Relaxed point defects in KAc5Se8 (I-4)

Each is one defect in a periodic cell, named by the atoms that it adds and removes. Nearby atoms may have rearranged, and its site needn't be the most stable one. Unless it was free, the lattice is the bulk crystal's, which may come from another functional.

K in place of one Ac atom (Ac19K5Se32, charge -2), relaxed in r2SCAN+rVV10:
56
Lattice="0 9.4019 -9.3441 9.4019 0 -9.3441 -9.4019 0 -9.3441" pbc="T T T"
Se -0.729 7.692 -25.166
Ac -1.257 7.029 -22.172
Se 1.68 8.719 -21.574
Se -4.01 6.389 -20.465
Ac -2.288 3.475 -19.84
Ac 2.282 5.926 -19.836
Se 0.746 3.091 -19.214
Se -0.754 6.314 -19.217
Se -6.268 8.671 -18.236
Se 3.102 8.7 -18.227
Ac 3.4 2.361 -17.465
Ac -3.406 7.047 -17.462
Ac 5.908 7.057 -17.483
Se -3.143 3.973 -16.908
Se -6.412 5.426 -16.891
Se 3.138 5.432 -16.906
K -0.004 4.703 -16.354
Se 0.729 1.569 -15.806
Se -0.737 7.839 -15.803
Ac -2.343 1.3 -15.246
Ac 2.332 8.102 -15.248
Ac -7.055 8.191 -15.234
Se -5.44 1.56 -14.475
Se 3.993 1.589 -14.479
Se -3.998 7.816 -14.472
Se 5.429 7.846 -14.476
K -4.715 4.694 -14.009
K 4.709 4.71 -14.009
Se -1.62 3.953 -13.491
Se 7.815 3.959 -13.541
Se -7.822 5.447 -13.539
Se 1.617 5.449 -13.491
Ac 1.221 2.418 -12.875
Ac -1.221 6.984 -12.875
Ac -8.155 2.379 -12.825
Se -1.682 0.694 -12.241
Se 1.68 8.716 -12.243
Ac -4.702 0.001 -11.688
Ac 4.696 0.008 -11.686
Se -5.4 3.012 -11.123
Se 4.011 3.02 -11.134
Se -4.016 6.396 -11.138
Ac -2.334 3.456 -10.542
Ac 2.323 5.954 -10.543
Se 0.741 3.126 -9.824
Se -0.749 6.28 -9.823
K -0.011 0.013 -9.36
K 0.006 9.393 -9.363
Se -3.139 0.734 -8.892
Se 6.295 0.702 -8.882
Ac 3.487 2.346 -8.14
Se -2.996 3.979 -7.544
Ac -0.004 4.703 -7.013
Se 0.722 1.714 -6.475
Ac -2.354 1.216 -5.891
Se -1.686 0.682 -2.891

K in place of one Ac atom (Ac19K5Se32, charge -1, atomic moments summing to 0.6 μB), relaxed in r2SCAN+rVV10:
56
Lattice="0 9.4019 -9.3441 9.4019 0 -9.3441 -9.4019 0 -9.3441" pbc="T T T"
Se -0.736 7.699 -25.163
Ac -1.265 7.023 -22.176
Se 1.675 8.669 -21.566
Se -4.027 6.384 -20.477
Ac -2.285 3.495 -19.835
Ac 2.277 5.911 -19.835
Se 0.754 3.084 -19.228
Se -0.761 6.321 -19.229
Se 3.106 8.709 -18.258
Se -6.27 8.669 -18.241
Ac 3.398 2.36 -17.469
Ac -3.405 7.046 -17.469
Ac 5.903 7.057 -17.477
Se -3.129 3.96 -16.878
Se -6.404 5.422 -16.877
Se 3.122 5.445 -16.879
K -0.004 4.703 -16.425
Se 0.746 1.569 -15.794
Se -0.753 7.837 -15.793
Ac -2.32 1.24 -15.314
Ac 2.312 8.166 -15.314
Ac -7.054 8.182 -15.243
Se -5.416 1.566 -14.48
Se 3.996 1.583 -14.473
Se -4.003 7.822 -14.472
Se 5.409 7.839 -14.479
K -4.669 4.691 -14
K 4.663 4.714 -14
Se -1.362 3.999 -13.46
Se 7.807 3.973 -13.546
Se -7.811 5.432 -13.547
Se 1.356 5.407 -13.46
Ac 1.269 2.293 -12.824
Ac -8.143 2.383 -12.832
Ac -1.275 7.113 -12.824
Se -1.699 0.759 -12.284
Se 1.692 8.647 -12.282
Ac -4.705 0.002 -11.695
Ac 4.698 0.002 -11.69
Se -5.381 3.023 -11.133
Se 4.003 3.026 -11.138
Se -4.009 6.379 -11.138
Ac -2.32 3.472 -10.494
Ac 2.313 5.934 -10.494
Se 0.746 3.121 -9.805
Se -0.754 6.285 -9.806
K -0.021 0.008 -9.362
K 0.015 9.398 -9.361
Se -3.138 0.736 -8.898
Se 6.29 0.696 -8.914
Ac 3.493 2.35 -8.134
Se -3.004 3.983 -7.532
Ac -0.003 4.703 -6.991
Se 0.729 1.707 -6.476
Ac -2.355 1.224 -5.899
Se -1.681 0.736 -2.879

Ac in place of one Se atom (Ac21K4Se31, charge +1, atomic moments summing to 0.8 μB), loosely relaxed in r2SCAN+rVV10:
56
Lattice="0 9.4019 -9.3441 9.4019 0 -9.3441 -9.4019 0 -9.3441" pbc="T T T"
Se -0.744 7.843 -25.16
Ac -1.248 7.083 -22.146
Se 1.655 8.72 -21.58
Se -3.887 6.382 -20.502
Ac 2.341 5.948 -19.91
Se 0.701 3.102 -19.163
Se -0.725 6.191 -19.184
K -0.107 9.104 -18.736
Se -6.232 8.68 -18.212
Se 3.078 8.82 -18.228
Ac 3.48 2.35 -17.488
Ac -3.452 7.081 -17.49
Ac 5.89 7.072 -17.456
Se -6.606 5.21 -17.098
Se -2.943 4.045 -16.889
Se 3.061 5.456 -16.945
Ac 0.038 4.734 -16.406
Se 0.714 1.68 -15.915
Se -0.733 7.74 -15.815
Ac -2.334 1.239 -15.205
Ac -7.027 8.212 -15.231
Ac 2.353 8.194 -15.241
Se 3.981 1.603 -14.472
Se -4.004 7.823 -14.5
Se 5.404 7.831 -14.483
Se -5.442 1.557 -14.289
K -4.738 4.738 -14.041
K 4.699 4.708 -14.041
Se 1.589 5.484 -13.657
Se -1.602 4.004 -13.646
Se 7.762 3.968 -13.479
Se -7.818 5.47 -13.528
Ac 1.183 2.408 -13.008
Ac -8.222 2.369 -12.804
Ac -1.203 7.011 -12.833
Se 1.625 8.736 -12.264
Se -1.675 0.724 -12.22
Ac -4.698 0.009 -11.667
Ac 4.649 0.055 -11.668
Se -5.519 3.044 -11.14
Se -3.958 6.45 -11.122
Se 3.707 3.045 -10.963
Ac -2.542 3.507 -10.71
Ac 2.498 6.118 -10.745
Ac 7.047 3.452 -10.54
Se -0.51 5.8 -9.842
Ac 0.886 2.848 -9.435
K 0.045 9.288 -9.397
Se 6.419 0.673 -8.943
Se -3.076 0.751 -8.908
Ac 3.949 2.279 -7.843
Se -3.022 3.99 -7.59
Ac -0.145 4.888 -6.702
Se 0.703 1.761 -6.549
Ac -2.384 1.235 -5.895
Se -1.708 0.687 -2.909

Ac in place of one Se atom (Ac21K4Se31, charge +3, atomic moments summing to 0.9 μB), relaxed in r2SCAN+rVV10:
56
Lattice="0 9.4019 -9.3441 9.4019 0 -9.3441 -9.4019 0 -9.3441" pbc="T T T"
Se -0.742 7.831 -25.18
Ac -1.222 7.087 -22.129
Se 1.662 8.728 -21.578
Se -3.885 6.369 -20.5
Ac 2.351 5.936 -19.897
Se 0.693 3.098 -19.159
Se -0.73 6.18 -19.164
K -0.045 9.079 -18.713
Se -6.198 8.683 -18.213
Se 3.107 8.771 -18.213
Ac 3.482 2.352 -17.482
Ac -3.408 7.103 -17.493
Ac 5.863 7.081 -17.446
Se -6.628 5.223 -17.089
Se -2.999 4.041 -16.877
Se 3.072 5.439 -16.916
Ac 0.036 4.724 -16.399
Se 0.725 1.645 -15.956
Se -0.702 7.741 -15.817
Ac -2.311 1.225 -15.202
Ac -7.012 8.194 -15.23
Ac 2.381 8.161 -15.217
Se 3.987 1.606 -14.463
Se -3.987 7.825 -14.506
Se 5.443 7.841 -14.451
Se -5.418 1.559 -14.331
K -4.741 4.745 -14.066
K 4.706 4.711 -14.034
Se -1.581 3.989 -13.641
Se 1.597 5.459 -13.598
Se 7.76 3.965 -13.474
Se -7.81 5.476 -13.513
Ac 1.195 2.365 -13.087
Ac -1.2 7.021 -12.852
Ac -8.233 2.373 -12.813
Se -1.635 0.759 -12.202
Se 1.658 8.75 -12.249
Ac -4.661 0.025 -11.678
Ac 4.654 0.044 -11.674
Se -5.579 3.026 -11.158
Se -3.949 6.456 -11.125
Se 3.509 3.04 -10.951
Ac -2.667 3.541 -10.763
Ac 2.533 6.194 -10.686
Ac 7.08 3.441 -10.52
Se -0.48 5.749 -9.928
Ac 0.713 2.926 -9.412
K 0.028 9.29 -9.404
Se 6.368 0.704 -8.914
Se -3.038 0.781 -8.934
Ac 3.853 2.298 -7.882
Se -2.952 3.987 -7.633
Se 0.717 1.749 -6.589
Ac -0.128 4.895 -6.647
Ac -2.381 1.233 -5.89
Se -1.699 0.691 -2.898

Ac in place of one Se atom (Ac21K4Se31, charge +5), loosely relaxed in r2SCAN+rVV10:
56
Lattice="0 9.4019 -9.3441 9.4019 0 -9.3441 -9.4019 0 -9.3441" pbc="T T T"
Se -0.62 7.81 -25.029
Ac -1.208 7.041 -22.051
Se 1.775 8.73 -21.532
Ac -4.745 9.374 -20.972
Ac 4.795 9.36 -20.892
Se -4.002 6.406 -20.387
Ac 2.414 6.011 -19.897
Se -0.647 6.224 -19.105
Se 0.771 3.042 -19.013
K 0.082 9.354 -18.656
Se 3.302 8.74 -18.207
Se -6.693 8.887 -18.124
Ac -3.355 7.019 -17.445
Ac 5.997 7.069 -17.431
Ac 0.247 0.93 -17.004
Se -6.241 5.461 -16.902
Se 3.132 5.46 -16.926
Se -2.855 3.951 -16.844
Ac 0.16 4.833 -16.244
Se -0.653 7.741 -15.811
Ac 2.464 8.176 -15.263
Se 2.247 1.929 -15.135
Ac -6.876 7.927 -15.051
Ac -2.729 1.318 -14.949
Se -3.948 8.184 -14.499
Se -5.544 1.637 -14.434
Se 5.473 7.826 -14.399
K 4.66 4.663 -14.009
K -4.645 4.794 -14.019
Se -1.542 3.925 -13.57
Se 7.852 4.034 -13.578
Se -7.789 5.408 -13.51
Se 1.565 5.406 -13.486
Ac -1.217 6.974 -12.884
Ac -8.189 2.397 -12.809
Ac 1.074 2.372 -12.458
Se 1.754 8.664 -12.361
Se -1.668 0.709 -12.135
Se 4.033 2.942 -11.219
Se -5.389 3.088 -11.247
Se -3.896 6.384 -11.135
Ac 7.082 3.531 -10.58
Ac -2.304 3.489 -10.533
Ac 2.34 5.918 -10.543
K -0.221 9.027 -10.263
Se -0.728 6.158 -9.764
Se 0.77 3.147 -9.604
Se -3.136 0.65 -8.909
Se 6.606 0.73 -8.771
Ac -5.568 2.491 -8.324
Ac 3.505 2.388 -8.167
Se -2.942 3.991 -7.498
Ac 0.08 4.728 -6.956
Se 0.806 1.687 -6.46
Ac -2.156 1.285 -6.009
Se -1.757 0.829 -3.054

Ac in place of one Se atom (Ac21K4Se31, charge -1), loosely relaxed in r2SCAN+rVV10:
56
Lattice="0 9.4019 -9.3441 9.4019 0 -9.3441 -9.4019 0 -9.3441" pbc="T T T"
Se -0.756 7.785 -25.227
Ac -1.222 7.027 -22.221
Se 1.633 8.637 -21.616
Ac -4.738 9.377 -21.009
Se -3.834 6.408 -20.488
Ac 2.347 5.924 -19.953
Se 0.71 3.056 -19.166
Se -0.696 6.119 -19.21
K -0.203 8.984 -18.713
Se 3.026 8.873 -18.252
Se -6.257 8.765 -18.231
Ac 3.474 2.375 -17.478
Ac -3.511 7.104 -17.422
Ac 5.86 7.064 -17.43
Se 3.022 5.494 -16.966
Se -2.918 4.055 -16.902
Se -6.235 5.611 -16.82
Ac 0.041 4.727 -16.371
Se 0.688 1.688 -15.876
Se -0.739 7.728 -15.786
Ac 2.336 8.232 -15.264
Ac -2.378 1.236 -15.218
Ac -7.031 8.201 -15.224
Se 5.363 7.83 -14.488
Se 3.954 1.645 -14.45
Se -3.964 7.909 -14.414
Se -5.454 1.573 -14.324
K 4.681 4.723 -14.011
K -4.697 4.789 -13.979
Se -1.645 4.004 -13.629
Se -7.812 5.394 -13.568
Se 1.592 5.483 -13.625
Se 7.797 3.961 -13.547
Ac 1.036 2.394 -12.938
Ac -8.229 2.355 -12.826
Ac -1.165 6.999 -12.784
Se -1.73 0.659 -12.263
Se 1.61 8.72 -12.262
Ac 4.602 0.1 -11.637
Se -5.504 3.03 -11.149
Se -3.931 6.473 -11.085
Se 3.79 3.126 -10.967
Ac -2.499 3.479 -10.646
Ac 7.034 3.461 -10.559
Ac 2.537 6.03 -10.619
Se -0.425 5.624 -9.905
Ac 0.984 2.496 -9.74
K -0.01 9.277 -9.391
Se 6.319 0.722 -8.903
Se -3.079 0.758 -8.872
Ac 3.777 2.548 -7.837
Se -3.06 4.041 -7.549
Ac 0.053 4.803 -6.966
Se 0.704 1.745 -6.653
Ac -2.385 1.285 -5.869
Se -1.713 0.7 -2.88

Ac in place of one Se atom (Ac21K4Se31, charge -3), loosely relaxed in r2SCAN+rVV10:
56
Lattice="0 9.4019 -9.3441 9.4019 0 -9.3441 -9.4019 0 -9.3441" pbc="T T T"
Se -0.558 7.542 -25.252
Ac -1.155 7.158 -22.227
Se 1.714 8.639 -21.515
Se -3.965 6.446 -20.459
Ac 2.383 5.963 -19.856
Ac -2.278 3.499 -19.817
Se -0.684 6.249 -19.19
Se 0.76 2.964 -18.984
Se -6.357 8.74 -18.205
Se 3.207 8.772 -18.203
Ac -3.438 7.103 -17.474
Ac 3.561 2.409 -17.409
Ac 6.029 7.171 -17.443
Se -3.147 4.133 -16.881
Se -6.393 5.419 -16.918
Se 3.067 5.477 -16.888
Ac 0.013 1.106 -16.532
Ac -0.071 4.73 -16.278
Se -0.686 7.772 -15.81
Ac 2.387 8.165 -15.274
Ac -6.913 8.054 -15.15
Ac -2.643 1.554 -14.97
Se 5.483 7.91 -14.463
Se -5.612 1.637 -14.382
Se 3.953 1.572 -14.399
Se -3.891 7.86 -14.44
K 4.699 4.733 -13.985
K -4.757 4.779 -13.973
Se 1.558 5.419 -13.568
Se 7.812 4.024 -13.51
Se -7.818 5.374 -13.499
Se -1.709 4.119 -13.427
Ac 1.047 2.255 -13.12
Ac -1.246 7.042 -12.851
Ac -8.217 2.386 -12.773
Se 1.747 8.644 -12.334
Se -1.748 0.743 -12.065
Ac 4.675 0.075 -11.692
Ac -4.719 0.049 -11.639
Se -5.422 3.081 -11.106
Se 4.092 3.075 -11.069
Se -3.989 6.483 -11.079
Ac 2.361 5.808 -10.597
Ac -2.327 3.464 -10.497
Se -0.726 6.153 -9.862
K 0.035 9.074 -9.949
Se 0.789 3.054 -9.836
K 0.027 0.003 -9.34
Se -3.121 0.738 -8.81
Se 6.517 0.779 -8.783
Ac 3.543 2.371 -8.105
Se -3.005 4.05 -7.506
Ac 0.045 4.627 -7.037
Se 0.698 1.655 -6.431
Ac -2.399 1.285 -5.847
Se -1.681 0.751 -2.906

Ac in place of one Se atom (Ac21K4Se31, charge +2, atomic moments summing to 1.3 μB), relaxed in r2SCAN+rVV10:
56
Lattice="0 9.4019 -9.3441 9.4019 0 -9.3441 -9.4019 0 -9.3441" pbc="T T T"
Se -0.736 7.847 -25.155
Ac -1.233 7.08 -22.132
Se 1.657 8.724 -21.575
Ac -4.686 9.4 -21.016
Se -3.896 6.367 -20.503
Ac 2.35 5.937 -19.907
Se 0.699 3.102 -19.168
Se -0.731 6.189 -19.167
K -0.058 9.102 -18.718
Se -6.217 8.669 -18.209
Se 3.106 8.786 -18.221
Ac 3.482 2.351 -17.488
Ac -3.436 7.097 -17.504
Ac 5.899 7.066 -17.469
Se -6.625 5.206 -17.096
Se -2.991 4.045 -16.889
Se 3.068 5.448 -16.937
Ac 0.036 4.727 -16.399
Se 0.725 1.675 -15.934
Se -0.72 7.744 -15.82
Ac -2.296 1.226 -15.192
Ac -7.023 8.208 -15.224
Ac 2.37 8.174 -15.233
Se 3.989 1.602 -14.47
Se -3.995 7.819 -14.51
Se 5.433 7.83 -14.47
Se -5.409 1.553 -14.328
K -4.746 4.739 -14.058
K 4.697 4.708 -14.041
Se -1.605 4 -13.658
Se 1.585 5.488 -13.653
Se 7.758 3.961 -13.474
Se -7.817 5.47 -13.522
Ac 1.205 2.41 -13.023
Ac -8.22 2.372 -12.813
Ac -1.204 7.015 -12.842
Se 1.648 8.744 -12.26
Se -1.654 0.742 -12.203
Ac 4.652 0.047 -11.676
Se -5.534 3.031 -11.155
Se -3.96 6.448 -11.136
Se 3.64 3.031 -10.955
Ac -2.583 3.529 -10.737
Ac 2.478 6.112 -10.735
Ac 7.063 3.442 -10.531
Se -0.554 5.836 -9.827
Ac 0.779 2.923 -9.421
K 0.04 9.296 -9.395
Se 6.392 0.69 -8.907
Se -3.05 0.772 -8.924
Ac 3.889 2.288 -7.887
Se -2.999 3.977 -7.603
Ac -0.146 4.893 -6.675
Se 0.714 1.752 -6.55
Ac -2.377 1.23 -5.888
Se -1.702 0.686 -2.896

Ac in place of one Se atom (Ac21K4Se31, charge +4, atomic moments summing to 0.4 μB), loosely relaxed in r2SCAN+rVV10:
56
Lattice="0 9.4019 -9.3441 9.4019 0 -9.3441 -9.4019 0 -9.3441" pbc="T T T"
Se -0.763 7.799 -25.233
Ac 2.359 8.246 -24.537
Ac -1.249 7.078 -22.153
Se 1.605 8.873 -21.497
Se -3.875 6.386 -20.492
Ac 2.347 5.967 -19.924
Se 0.715 3.102 -19.163
Se -0.739 6.131 -19.201
K -0.266 8.974 -18.653
Se -6.246 8.672 -18.179
Se 2.985 8.954 -18.226
Ac 3.463 2.388 -17.491
Ac -3.489 7.076 -17.453
Ac 5.787 7.103 -17.395
Se -6.57 5.197 -17.081
Se -2.928 4.055 -16.879
Se 3.04 5.529 -16.947
Ac 0.038 4.773 -16.425
Se 0.7 1.671 -15.956
Se -0.755 7.754 -15.777
Ac -2.31 1.215 -15.175
Ac 2.337 8.221 -15.213
Se 3.951 1.636 -14.463
Se -4.023 7.842 -14.464
Se 5.405 7.881 -14.428
Se -5.447 1.581 -14.294
K 4.713 4.741 -14.047
K -4.742 4.764 -14.013
Se -1.605 3.982 -13.642
Se 1.613 5.507 -13.633
Se 7.786 3.982 -13.523
Se -7.831 5.546 -13.546
Ac 1.153 2.482 -13.167
Ac -8.227 2.408 -12.812
Ac -1.195 6.991 -12.827
Se -1.652 0.738 -12.195
Se 1.629 8.755 -12.225
Ac -4.696 0.032 -11.655
Ac 4.682 0.038 -11.679
Se -5.553 3.081 -11.156
Se -3.864 6.455 -11.052
Se 3.659 3.057 -11.002
Ac -2.59 3.422 -10.683
Ac 2.563 6.18 -10.681
Ac 7.095 3.435 -10.554
Se -0.27 5.283 -9.997
Ac 1.101 2.425 -9.565
K 0.024 9.309 -9.408
Se 6.382 0.686 -8.905
Se -3.133 0.769 -8.892
Ac 4.013 2.352 -7.803
Se -3.022 4.031 -7.606
Ac -0.121 4.876 -6.762
Se 0.68 1.804 -6.655
Ac -2.422 1.262 -5.882
Se -1.687 0.701 -2.911

Ac in place of one Se atom (Ac21K4Se31, charge -2, atomic moments summing to 0.4 μB), loosely relaxed in r2SCAN+rVV10:
56
Lattice="0 9.4019 -9.3441 9.4019 0 -9.3441 -9.4019 0 -9.3441" pbc="T T T"
Se -0.565 7.572 -25.183
Ac -1.192 7.1 -22.177
Se 1.696 8.637 -21.519
Se -3.976 6.439 -20.455
Ac 2.382 5.963 -19.853
Ac -2.281 3.483 -19.807
Se -0.681 6.236 -19.17
Se 0.771 2.961 -18.993
Se -6.368 8.762 -18.194
Se 3.223 8.78 -18.215
Ac -3.438 7.103 -17.472
Ac 3.584 2.447 -17.432
Ac 6.024 7.167 -17.441
Se -3.151 4.128 -16.885
Se -6.398 5.432 -16.918
Se 3.062 5.496 -16.89
Ac 0.007 1.103 -16.562
Ac -0.054 4.713 -16.258
Se -0.685 7.775 -15.802
Ac 2.39 8.168 -15.274
Ac -6.921 8.048 -15.148
Ac -2.602 1.533 -15.001
Se 5.479 7.902 -14.455
Se -5.591 1.642 -14.404
Se 3.935 1.566 -14.427
Se -3.895 7.848 -14.435
K 4.691 4.726 -13.99
K -4.754 4.773 -13.977
Se 7.805 4.004 -13.507
Se -7.829 5.371 -13.494
Se 1.559 5.421 -13.543
Se -1.705 4.108 -13.423
Ac 1.064 2.28 -13.071
Ac -8.205 2.38 -12.788
Ac -1.24 7.031 -12.846
Se 1.752 8.658 -12.335
Se -1.721 0.72 -12.087
Ac 4.671 0.075 -11.697
Ac -4.708 0.047 -11.648
Se -5.415 3.09 -11.127
Se 4.089 3.068 -11.073
Se -3.99 6.481 -11.081
Ac 2.358 5.833 -10.592
Ac -2.319 3.464 -10.5
K 0.026 9.08 -9.959
Se 0.787 3.072 -9.839
Se -0.732 6.164 -9.833
K 0.033 0.005 -9.34
Se -3.119 0.742 -8.828
Se 6.511 0.768 -8.802
Ac 3.527 2.384 -8.112
Se -2.997 4.05 -7.506
Ac 0.035 4.644 -7.016
Se 0.698 1.674 -6.444
Ac -2.399 1.274 -5.867
Se -1.699 0.745 -2.916

Ac in place of one K atom (Ac21K3Se32, charge +2), relaxed in r2SCAN+rVV10:
56
Lattice="0 9.4019 -9.3441 9.4019 0 -9.3441 -9.4019 0 -9.3441" pbc="T T T"
Se -0.69 7.769 -25.216
Ac -1.225 7.038 -22.169
Se 1.671 8.708 -21.548
Ac 4.705 9.387 -21.02
Se -3.99 6.409 -20.468
Ac 2.353 5.956 -19.917
Se 0.699 3.034 -19.16
Se -0.707 6.243 -19.167
Se -6.378 8.706 -18.225
Se 3.159 8.697 -18.219
Ac 3.532 2.362 -17.454
Ac 5.872 7.045 -17.454
Ac -3.447 7.05 -17.473
Se -3.035 3.967 -16.916
Se -6.364 5.44 -16.916
Se 3.002 5.407 -16.92
Ac -0.013 4.701 -16.37
Se 0.692 1.638 -15.873
Se -0.7 7.73 -15.836
Ac -2.414 1.245 -15.167
Ac -6.987 8.162 -15.168
Ac 2.365 8.176 -15.227
Se -5.46 1.569 -14.463
Se 3.965 1.574 -14.458
Se -3.94 7.837 -14.464
Se 5.438 7.832 -14.458
K -4.7 4.703 -14.021
K 4.702 4.704 -14.024
Se -1.575 3.945 -13.578
Se 7.825 3.969 -13.582
Se 1.579 5.438 -13.58
Se -7.825 5.463 -13.577
Ac -8.157 2.424 -12.878
Ac -1.244 6.985 -12.878
Ac 1.225 2.369 -12.825
Se -1.668 0.699 -12.204
Se 1.631 8.719 -12.174
Ac -4.702 0.017 -11.676
Se -5.437 3.033 -11.127
Se 3.991 2.996 -11.124
Se -3.963 6.371 -11.127
Ac -2.351 3.45 -10.574
Ac 7.04 3.53 -10.595
Ac 2.363 5.878 -10.593
Se 0.709 3.164 -9.823
Se -0.697 6.372 -9.815
K 0.001 0.003 -9.351
Se -3.156 0.71 -8.875
Se 6.381 0.701 -8.882
Ac 3.449 2.358 -8.127
Se -2.999 4 -7.576
Ac 0.016 4.705 -7.025
Se 0.701 1.675 -6.491
Ac -2.364 1.23 -5.882
Se -1.627 0.69 -2.83
Ac 0.001 0.002 -0.015

One K vacancy (Ac40K7Se64, charge -1), relaxed in r2SCAN+rVV10:
111
Lattice="9.4019 -9.4019 9.3441 9.4019 9.4019 9.3441 -9.4019 -9.4019 9.3441" pbc="T T T"
Se -0.712 -1.695 2.902
Ac 2.334 -1.204 3.42
Se 3.971 1.587 4.209
K 4.699 -4.694 4.674
Se 1.58 -3.974 5.133
Ac -1.23 -2.372 5.877
Se 1.683 -0.711 6.451
Ac 4.698 0 6.995
Se -5.409 -6.387 7.552
Se 3.994 -6.377 7.552
Se 5.407 -3.014 7.554
Se 3.995 3.019 7.556
Ac -2.337 -5.932 8.149
Ac 2.332 -3.474 8.137
Ac 7.078 3.489 8.147
Ac 7.106 -5.985 8.164
Se 0.728 -6.281 8.888
Se -0.728 -3.121 8.896
Se 8.67 -3.117 8.887
Se 8.669 6.291 8.912
K 0 -9.401 9.347
K 0 0 9.344
Se -3.117 -8.67 9.804
Se 6.291 -8.668 9.779
Se 3.121 -0.727 9.796
Se 6.282 0.728 9.803
Ac -5.987 -7.107 10.526
Ac 3.488 -7.079 10.543
Ac 5.933 -2.335 10.541
Ac 3.474 2.332 10.552
Se -3.015 -5.408 11.137
Se 6.386 -5.408 11.139
Se 3.019 -3.994 11.135
Se 6.376 3.993 11.139
Ac -0.001 -4.698 11.695
Ac 9.41 -4.707 11.682
Ac 9.393 4.708 11.682
Se -0.711 -11.086 12.23
Se 0.711 -7.717 12.23
Se 10.113 -7.706 12.246
Se -0.711 -1.684 12.239
Se 8.697 -1.682 12.229
Se 10.106 1.683 12.228
Ac 2.374 -10.636 12.812
Ac -2.374 -8.167 12.812
Ac 7.067 -8.197 12.763
Ac 2.371 -1.229 12.814
Ac 11.776 -1.228 12.813
Ac 7.028 1.229 12.812
Se -3.984 -10.975 13.55
Se 5.43 -10.988 13.552
Se 3.984 -7.828 13.55
Se 5.435 -1.584 13.553
Se 3.974 1.58 13.559
Se 13.369 1.585 13.553
K -4.695 -4.699 14.014
K 4.702 -4.706 14.018
Se 1.574 -13.386 14.485
Se -1.575 -5.417 14.485
Se 7.822 -5.427 14.477
Se 1.587 -3.972 14.483
Se 10.987 -3.967 14.482
Se 7.816 3.967 14.482
Ac -1.235 -11.776 15.222
Ac 1.235 -7.027 15.222
Ac 10.631 -7.029 15.221
Ac 8.173 -2.374 15.222
Ac 10.631 2.374 15.222
Ac -1.204 -2.334 15.27
Se 1.684 -10.113 15.805
Se -1.684 -8.69 15.805
Se 7.719 -8.691 15.795
Se 1.695 -0.712 15.789
Se 11.083 -0.706 15.806
Se 7.72 0.706 15.807
Ac 4.704 -9.401 16.339
Ac 4.695 -0.009 16.352
Ac 14.109 0.009 16.352
Se 5.406 -12.42 16.9
Se 3.994 -6.386 16.898
Se 5.408 -3.025 16.896
Se 14.81 -3.014 16.896
Ac 2.323 -12.89 17.491
Ac 7.07 -5.928 17.482
Ac 11.738 -3.469 17.492
Ac 2.296 -3.416 17.508
Se 0.732 -6.283 18.231
Se 10.13 -6.28 18.239
Se 8.674 -3.12 18.232
Se 0.733 -15.692 18.256
K 0 -9.401 18.686
Se 3.119 -10.129 19.147
Se 6.281 -8.674 19.14
Se 3.11 -0.733 19.123
Se 12.519 -0.731 19.148
Ac 5.928 -11.733 19.896
Ac 3.469 -7.066 19.885
Ac 5.914 -2.322 19.887
Ac 15.388 -2.295 19.87
Se 3.025 -13.395 20.483
Se 6.382 -5.407 20.479
Se 3.015 -3.993 20.483
Se 12.417 -3.993 20.481
Ac 9.403 -4.703 21.039
Se 10.112 -7.717 21.583
Ac 7.031 -8.172 22.157
Se 5.428 -10.981 22.902
K 14.096 -4.702 23.358
Se 7.814 -5.43 23.827
Ac 10.606 -7.067 24.615
Se 7.706 -8.689 25.133
